Relaxed structures: amorphous Zn38In32Ge30 oxide

A learned potential made each cell by melting and quenching, and DFT then relaxed it at 0 K.

A cell of the glass, with its volume free (Ge12In12O57Zn15), relaxed in r2SCAN+rVV10:
96
Lattice="10.7829 0 0 0 10.7829 0 0 0 10.7829" pbc="T T T"
In 5.35 7.827 0.077
O 3.627 3.364 0.226
Zn 3.072 5.244 0.192
O 7.06 0.98 0.277
Ge 7.623 10.144 0.685
O 0.247 0.683 1.002
O 6.478 9.075 1.45
Zn 4.078 2.114 1.549
O 8.172 6.368 1.521
In 2.121 9.888 1.549
O 8.367 3.018 1.603
O 0.174 4.327 1.76
O 2.921 5.981 1.955
O 5.499 6.636 1.971
O 8.427 0.014 2.289
Zn 7.24 1.699 2.257
Ge 10.2 0.107 2.427
O 2.853 0.991 2.522
Zn 9.636 5.778 2.499
Zn 9.819 3.149 2.815
Zn 1.461 5.264 2.88
In 7.068 7.668 2.932
O 3.443 9.088 2.86
O 5.511 1.698 3.032
O 0.393 9.519 2.965
Ge 4.298 5.96 3.053
O 4.471 4.171 3.297
O 0.248 6.743 3.402
O 10.465 1.465 3.559
O 8.805 8.418 3.673
In 4.506 10.631 3.817
O 9.13 4.551 4.021
In 1.813 2.047 4.088
O 6.186 9.379 4.27
Ge 5.062 2.922 4.409
O 1.499 4.054 4.379
Ge 10.454 8.207 4.369
O 3.971 6.847 4.518
Zn 2.652 8.37 4.466
O 6.738 6.627 4.792
O 3.81 1.846 5.046
Zn 7.976 9.716 5.095
Zn 8.066 3.668 5.41
In 10.692 4.905 5.429
O 6.26 3.286 5.537
O 1.125 8.141 5.474
O 9.928 9.739 5.494
Zn 10.056 0.976 5.556
O 3.734 9.772 5.594
O 7.931 0.839 5.725
O 9.694 6.823 5.672
In 5.293 8.126 5.73
O 1.229 1.072 5.781
O 9.755 2.895 6.036
Ge 7.981 6.701 6.048
O 7.499 8.303 6.723
In 2.828 0.531 6.867
O 7.887 5.218 6.983
Zn 0.265 9.096 6.974
O 3.078 5.43 7.155
Ge 7.63 1.021 7.431
O 0.274 4.751 7.476
O 5.019 7.564 7.643
O 5.934 0.605 7.719
Zn 9.909 3.174 7.907
Zn 2.076 4.026 7.909
O 7.866 2.607 8.202
Zn 6.655 4.348 8.157
Ge 3.722 6.589 8.221
O 2.665 2.218 8.348
O 10.12 8.061 8.343
O 3.741 10.095 8.336
O 1.242 10.297 8.257
O 8.797 10.764 8.293
O 4.961 3.655 8.398
O 2.232 7.64 8.571
In 8.175 8.674 8.723
In 0.348 6.382 8.837
Ge 5.198 10.665 9.159
Ge 2.418 9.246 9.349
Ge 4.03 2.677 9.415
O 10.219 2.357 9.669
O 6.369 9.521 9.721
In 10.53 0.071 9.786
O 1.595 4.928 9.774
O 7.21 7.125 9.829
O 4.274 6.302 9.897
O 9.672 5.423 10.066
O 4.577 1.159 10.214
O 7.124 4.408 10.16
In 8.188 2.621 10.366
Ge 8.056 5.824 10.64
O 1.134 9.314 10.597
O 9.01 9.516 10.63
Zn 0.216 3.898 10.705
O 3.694 9.201 10.688

A cell of the glass, with its volume free (Ge12In14O61Zn16), relaxed in r2SCAN+rVV10:
103
Lattice="10.9191 0 0 0 10.9191 0 0 0 10.9191" pbc="T T T"
In 9.822 3.59 0.098
O 0.571 7.308 0.107
In 9.979 9.754 0.268
O 8.148 4.956 0.45
O 5.25 8.91 0.433
O 3.098 1.446 0.546
Ge 1.454 0.973 0.639
Zn 6.287 4.567 0.619
Zn 4.736 7.126 0.777
Ge 1.391 5.999 0.919
In 4.856 1.551 1.503
O 0.256 4.815 1.572
O 9.324 0.23 1.665
O 2.785 6.863 1.717
O 6.408 2.991 1.787
Zn 6.307 9.461 1.865
O 9.233 6.879 2.004
Zn 7.992 1.62 2.14
O 9.414 3.114 2.158
Zn 8.78 5.037 2.327
O 5.494 5.965 2.275
O 0.068 9.233 2.284
O 6.331 0.395 2.4
O 0.961 1.136 2.369
Zn 1.938 8.516 2.619
O 2.657 3.846 2.937
In 0.517 3.193 2.957
Ge 10.043 7.847 3.168
O 6.891 8.29 3.209
In 3.553 5.73 3.336
Ge 10.023 10.691 3.282
O 0.815 7.02 3.359
Zn 6.413 3.774 3.481
O 3.142 9.654 3.488
O 4.027 1.585 3.773
Ge 6.282 6.785 3.753
O 9.088 9.265 3.817
O 7.522 5.359 3.851
O 8.835 1.028 3.976
In 2.14 0.417 4.205
Zn 5.845 0.763 4.351
O 4.825 4.243 4.415
Ge 3.319 3.107 4.491
O 4.642 7.124 4.467
O 0.23 10.692 4.689
O 1.491 2.506 4.765
O 9.899 7.105 4.864
O 6.899 2.465 4.982
O 9.705 3.552 4.974
O 2.242 5.549 5.038
Zn 7.611 9.164 5.148
Ge 0.836 6.662 5.191
Ge 8.661 2.126 5.342
In 4.131 9.046 5.291
O 5.943 10.086 5.266
In 8.786 5.545 5.621
O 7.003 7.063 5.645
O 1.509 8.169 5.79
O 3.128 10.829 6.066
Zn 0.486 3.522 6.173
O 3.546 3.207 6.269
O 0.019 5.514 6.424
In 5.742 3.652 6.454
In 10.857 9.346 6.522
Zn 3.134 5.146 6.703
O 8.835 9.206 6.675
O 8.891 1.47 6.891
O 7.668 4.527 6.975
Ge 5.918 6.993 7.081
O 4.647 8.211 7.138
O 5.022 5.484 7.218
O 0.807 0.036 7.637
Ge 2.561 0.092 7.702
O 5.871 2.19 7.894
O 0.426 3.065 7.984
O 2.257 5.675 8.293
Zn 0.312 6.143 8.325
O 0.137 8.113 8.336
In 10.256 1.396 8.504
O 6.763 7.46 8.542
O 3.02 1.504 8.625
Zn 8.578 4.238 8.558
In 8.202 9.126 8.621
O 3.129 9.767 8.785
O 6.526 10.35 8.878
Ge 4.583 2.238 9.075
O 3.74 3.78 9.1
Zn 7.245 1.175 9.202
In 5.067 8.937 9.239
Zn 1.798 3.3 9.282
O 9.976 5.227 9.508
O 9.294 10.801 9.471
O 8.64 2.58 9.553
Ge 3.52 5.555 9.629
In 1.699 8.5 9.622
O 3.485 7.382 9.888
O 5.574 1.779 10.432
O 5.079 5.556 10.508
O 8.656 8.368 10.523
O 0.547 2.184 10.588
O 2.256 4.89 10.772
Zn 9.163 6.598 10.821
O 1.106 10.292 10.884

A cell of the glass, with its volume free (Ge12In12O57Zn15), relaxed in r2SCAN+rVV10:
96
Lattice="10.6569 0 0 0 10.6569 0 0 0 10.6569" pbc="T T T"
O 7.565 0.485 0.045
In 5.735 6.625 0.001
O 2.027 3.657 0.135
O 3.417 6.02 0.287
In 5.963 2.161 0.419
O 6.461 8.56 0.38
O 9.849 3.292 0.569
O 1.589 8.188 0.754
Zn 8.03 4.375 0.875
In 8.703 9.376 0.937
O 9.973 0.573 1.008
Zn 2.573 9.965 1.246
O 1.731 1.032 1.94
O 5.321 5.97 1.934
O 6.743 3.306 1.963
Ge 0.757 7.22 1.98
Zn 5.897 9.211 2.24
Zn 3.432 5.51 2.303
O 9.959 8.21 2.298
O 3.99 9.424 2.344
O 0.104 5.651 2.395
Ge 10.564 1.241 2.6
O 3.574 3.495 2.633
O 7.681 9.838 2.657
O 8.935 1.916 2.912
O 7.826 5.66 2.948
Ge 2.414 2.263 3.002
O 2.257 6.967 3.134
O 0.762 2.836 3.318
O 5.327 1.138 3.381
Zn 5.397 3.273 3.499
Ge 6.191 6.179 3.492
In 8.311 3.681 3.633
Zn 9.483 6.405 3.695
Zn 7.372 0.848 3.757
O 5.849 7.857 3.773
O 10.626 10.625 3.807
Zn 9.155 9.249 4.006
In 3.751 8.275 4.063
O 5.15 5.072 4.405
O 2.762 1.252 4.467
O 6.925 2.674 4.702
Ge 4.431 0.673 4.797
Zn 0.621 3.815 5.044
Zn 1.278 7.172 4.964
O 9.897 7.73 5.006
O 9.328 4.744 5.097
O 7.913 10.267 5.197
O 1.83 9.031 5.261
O 4.484 9.737 5.409
In 0.936 0.316 5.652
O 0.978 5.55 5.768
O 7.087 6.278 5.756
O 10.653 2.163 5.935
O 3.665 7.17 5.97
O 2.622 3.51 6.112
O 4.849 1.538 6.308
Ge 8.49 5.551 6.467
Zn 6.703 2.657 6.562
In 5.171 5.946 6.581
Zn 10.346 7.985 6.884
Ge 8.188 10.342 6.894
Ge 3.873 2.839 7.036
In 3.103 8.931 6.971
O 9.989 9.977 7.047
O 5.283 3.903 7.271
Zn 1.584 4.744 7.311
O 7.836 1.342 7.425
O 8.033 4.102 7.434
O 2.098 0.191 7.542
In 9.569 2.57 7.596
O 9.361 6.52 7.637
O 7.32 9.258 7.918
O 1.35 8.185 8.134
O 0.277 3.859 8.523
O 4.263 9.694 8.524
O 2.877 5.325 8.573
O 5.69 6.279 8.609
O 3.406 2.302 8.658
Zn 6.721 4.563 8.918
Ge 3.321 0.523 9.034
In 0.385 10.044 9.019
O 9.994 1.252 9.169
In 6.179 9.917 9.458
Zn 9.153 6.847 9.568
In 1.946 7.009 9.709
O 9.631 8.709 9.887
O 7.679 2.912 9.998
Ge 3.43 4.437 10.011
O 2.083 10.598 10.142
O 5.077 3.931 10.242
O 4.768 0.701 10.29
Ge 0.405 4.155 10.254
O 0.222 5.919 10.297
O 7.722 5.805 10.358
Ge 8.969 1.677 10.542

A cell of the glass, with its volume free (Ge12In14O60Zn15), relaxed in r2SCAN+rVV10:
101
Lattice="10.8666 0 0 0 10.8666 0 0 0 10.8666" pbc="T T T"
Zn 1.878 3.478 0.032
In 7.246 1.573 0.089
O 3.083 1.987 0.268
Zn 0.488 6.701 0.434
O 8.232 10.52 0.359
O 7.687 3.599 0.732
O 5.319 8.416 0.689
Ge 6.454 4.857 0.946
O 1.953 5.21 0.885
In 3.374 7.921 1.006
O 9.882 5.67 1.147
O 0.218 3.156 1.233
O 10.6 8.484 1.25
O 5.765 0.83 1.357
O 0.108 0.249 1.457
O 2.408 9.676 1.493
O 5.032 4.091 1.614
Zn 4.35 2.159 1.741
In 8.752 7.394 1.718
O 7.039 6.073 2.093
Ge 10.725 1.795 2.208
In 5.859 9.819 2.212
Zn 9.014 10.419 2.172
O 8.865 1.669 2.314
Ge 2.291 5.184 2.621
O 3.367 6.596 2.624
O 7.731 8.966 2.738
In 0.833 9.411 2.874
Zn 9.999 5.267 3.046
O 3.753 1.262 3.45
O 3.099 3.818 3.401
O 6.292 2.719 3.599
Zn 5.024 4.373 3.578
Zn 6.337 7.008 3.619
Ge 8.072 2.508 3.714
O 0.924 5.437 3.67
O 9.727 7.232 3.707
O 0.522 2.007 3.794
O 5.055 8.495 3.778
O 8.793 4.084 3.855
O 10.057 10.277 3.901
O 6.222 0.044 4.158
Ge 5.252 1.437 4.385
Zn 3.463 7.505 4.412
O 1.768 8.492 4.4
Zn 8.894 8.828 4.548
In 2.373 2.264 4.797
O 5.042 5.844 4.777
O 8.522 1.68 5.147
Zn 10.299 0.94 5.193
In 0.494 7.01 5.163
O 7.368 6.761 5.255
Zn 5.707 9.401 5.338
O 4.547 2.227 5.77
Zn 8.842 4.171 5.834
O 2.545 6.431 5.816
O 7.595 9.331 5.972
O 6.895 4.106 6.067
O 1.144 0.882 6.196
Ge 6.202 5.717 6.201
O 10.03 5.707 6.316
O 1.982 3.642 6.398
O 10.229 8.423 6.413
Zn 8.646 7.246 6.697
Ge 2.972 5.071 6.812
O 4.971 10.206 6.886
O 9.898 3.022 7.18
O 4.687 4.913 7.249
Ge 7.782 10.475 7.247
O 9.409 0.327 7.45
O 7.115 1.221 7.479
In 0.383 9.931 7.486
In 5.587 2.865 7.558
O 2.295 8.983 7.589
O 6.954 6.602 7.729
In 1.396 2.031 7.95
In 0.071 4.834 7.959
Ge 8.642 2.146 8.098
Ge 3.906 9.565 8.069
O 3.482 2.215 8.301
O 2.062 5.536 8.285
O 7.446 3.455 8.481
Zn 2.48 7.327 8.658
O 4.409 7.945 8.653
O 7.443 9.526 8.732
Zn 7.686 5.264 8.951
O 1.202 0.282 9.057
O 0.692 3.389 9.384
O 9.556 5.436 9.353
O 10.306 9.183 9.388
O 3.921 10.475 9.603
O 5.629 1.995 9.678
In 6.14 7.661 9.714
Ge 3.997 1.367 9.753
O 9.051 1.916 9.829
Ge 8.703 9.343 10.013
O 6.191 5.608 10.249
O 1.851 7.781 10.42
O 8.07 7.801 10.581
In 9.661 3.874 10.741
In 1.032 9.914 10.72

A cell of the glass, with its volume free (Ge12In12O57Zn15), relaxed in r2SCAN+rVV10:
96
Lattice="10.5403 0 0 0 10.5403 0 0 0 10.5403" pbc="T T T"
Zn 6.888 2.444 0.079
O 10.396 4.211 0.112
In 3.145 0.237 0.26
O 4.664 9.303 0.344
Zn 8.93 8.356 0.431
O 9.561 10.234 0.365
Zn 4.448 4.331 0.508
O 2.507 4.753 0.475
In 0.974 6.218 0.538
O 4.803 6.266 0.561
O 6.823 0.335 0.686
Zn 6.668 6.601 0.727
O 8.68 2.291 0.838
In 1.612 2.974 0.836
Ge 8.46 0.628 1.353
O 3.61 1.99 1.437
O 5.908 3.447 1.368
O 2.344 7.617 1.637
O 7.458 8.22 1.697
O 1.681 10.423 1.85
Zn 9.311 3.969 1.852
Zn 5.858 9.43 1.923
O 7.518 5.422 2.016
Zn 3.857 6.509 2.313
O 0.05 5.578 2.371
O 0.561 2.864 2.598
Ge 1.626 8.866 2.655
O 10.463 8.347 2.778
Ge 6.662 4.035 2.908
O 8.662 0.311 3.076
Ge 4.282 1.69 3.062
O 4.996 7.851 3.052
O 4.901 0.065 3.162
O 3.399 4.918 3.219
Zn 1.199 1.121 3.312
O 8.199 3.267 3.347
In 6.941 7.125 3.535
Ge 10.316 6.812 3.655
O 5.508 2.755 3.824
In 1.445 4.356 3.773
O 2.881 1.809 4.086
O 6.172 5.184 4.254
O 2.253 9.239 4.262
O 8.765 6.623 4.367
O 6.816 9.018 4.546
O 1.232 6.525 4.588
Ge 8.174 10.085 4.618
In 4.5 9.067 4.704
O 0.25 1.133 4.972
In 9.288 2.542 5.019
O 10.265 4.391 5.215
In 4.23 4.999 5.15
O 9.453 9.183 5.419
O 7.786 0.979 5.616
Zn 6.325 2.441 5.593
O 2.405 3.987 5.616
Zn 8.378 5.225 5.696
O 4.832 7.073 5.697
In 0.863 9.862 5.911
Zn 2.725 2.089 6.02
O 7.812 3.478 6.253
O 4.435 10.153 6.399
In 1.086 5.525 6.507
O 4.664 2.591 6.625
O 7.936 6.762 6.896
O 2.193 8.518 7.033
O 2.05 0.686 7.146
O 3.282 5.676 7.242
Zn 8.836 8.486 7.221
Ge 4.596 6.847 7.421
O 0.05 6.98 7.499
Zn 7.924 1.269 7.666
Ge 3.236 9.911 7.693
O 10.444 9.477 7.972
O 7.674 9.923 8.107
O 0.823 4.213 8.169
O 5.744 5.697 8.185
Ge 4.829 2.243 8.337
Ge 7.443 6.126 8.426
O 4.581 8.31 8.408
O 9.519 2.121 8.527
Ge 1.044 8.043 8.561
O 4.333 0.558 8.85
O 6.525 2.137 8.779
Zn 2.633 4.778 8.912
Ge 9.864 3.81 8.998
O 8.326 4.701 8.978
In 0.14 0.481 9.269
O 4 3.396 9.325
O 2.223 9.492 9.314
O 2.206 6.805 9.356
In 6.135 9.63 9.366
O 7.434 7.419 9.645
O 1.677 1.548 9.999
O 10.499 7.725 10.125
Zn 3.709 7.687 10.257

A cell of the glass, with its volume free (Ge12In12O57Zn15), relaxed in r2SCAN+rVV10:
96
Lattice="10.608 0 0 0 10.608 0 0 0 10.608" pbc="T T T"
O 9.33 5.638 0.024
Ge 10.3 2.178 0.133
Zn 3.763 7.238 0.137
Zn 1.801 4.768 0.185
In 4.677 3.664 0.289
O 2.649 10.086 0.323
O 4.973 1.505 0.447
O 7.093 7.448 0.45
O 7.484 9.766 0.636
Zn 7.526 5.635 0.798
Zn 6.815 0.965 0.958
O 0.414 3.526 1.084
Ge 3.805 0.422 1.243
O 6.457 4.197 1.228
In 0.703 9.594 1.204
O 1.501 6.364 1.346
O 10.572 0.962 1.494
O 3.082 4.145 1.557
Ge 7.997 8.44 1.778
In 10.271 5.572 1.944
O 4.221 7.214 2.007
O 4.966 10.1 2.183
O 8.584 6.747 2.315
O 3.052 1.355 2.509
Zn 1.821 2.845 2.521
O 9.378 9.306 2.544
O 7.544 1.541 2.585
Zn 7.195 3.436 2.81
In 2.822 5.838 2.906
Ge 5.033 8.509 2.877
O 1.425 8.731 2.938
O 6.778 8.308 3.111
In 9.346 0.785 3.182
O 8.96 4.253 3.217
O 0.788 5.176 3.827
O 0.351 2.341 3.868
Zn 7.995 6.882 4.183
Ge 0.387 8.642 4.338
In 4.177 1.656 4.367
O 6.062 3.13 4.405
O 2.925 3.359 4.381
Ge 10.213 3.862 4.395
O 4.455 8.466 4.491
O 3.965 5.758 4.631
O 9.775 7.439 4.837
O 10.51 10.287 4.857
O 5.83 0.504 5.027
O 8.666 1.577 5.074
O 2.868 0.356 5.225
Zn 1.247 1.245 5.209
Ge 6.948 1.874 5.248
O 1.552 7.938 5.557
Ge 3.551 4.397 5.732
Zn 3.036 9.185 5.679
O 7.116 6.373 5.751
In 5.21 7.102 5.861
O 9.979 4.334 6.04
In 0.471 6.151 6.003
O 7.693 9.153 6.219
Zn 9.014 10.473 6.154
O 4.261 2.893 6.487
O 2.113 4.932 6.699
O 6.899 1.747 7.036
O 1.167 1.908 7.031
In 6.015 10.192 6.982
O 4.564 5.491 7.089
Zn 8.172 7.468 7.056
O 4.424 8.728 7.08
O 9.487 0.539 7.941
O 9.938 6.717 7.869
O 1.424 9.757 7.949
O 4.443 0.642 8.145
Zn 1.439 3.502 8.058
Ge 0.629 0.693 8.156
Ge 4.446 2.387 8.172
O 8.078 4.709 8.38
Zn 3.01 5.909 8.35
O 6.721 7.346 8.445
In 8.087 2.571 8.479
In 6.096 5.355 8.517
In 3.359 9.522 8.83
O 7.057 9.982 8.826
Zn 0.599 8.006 8.9
O 5.853 3.199 8.987
Ge 9.768 5.173 8.998
O 3.162 3.134 9.134
O 10.054 3.309 9.058
O 1.061 5.206 9.086
O 2.483 7.581 9.208
Zn 8.823 10.273 9.694
O 0.911 1.288 9.779
Ge 6.535 8.58 9.778
O 4.449 5.581 9.887
O 4.844 8.8 10.143
O 10.186 8.979 10.201
O 8.558 1.665 10.369
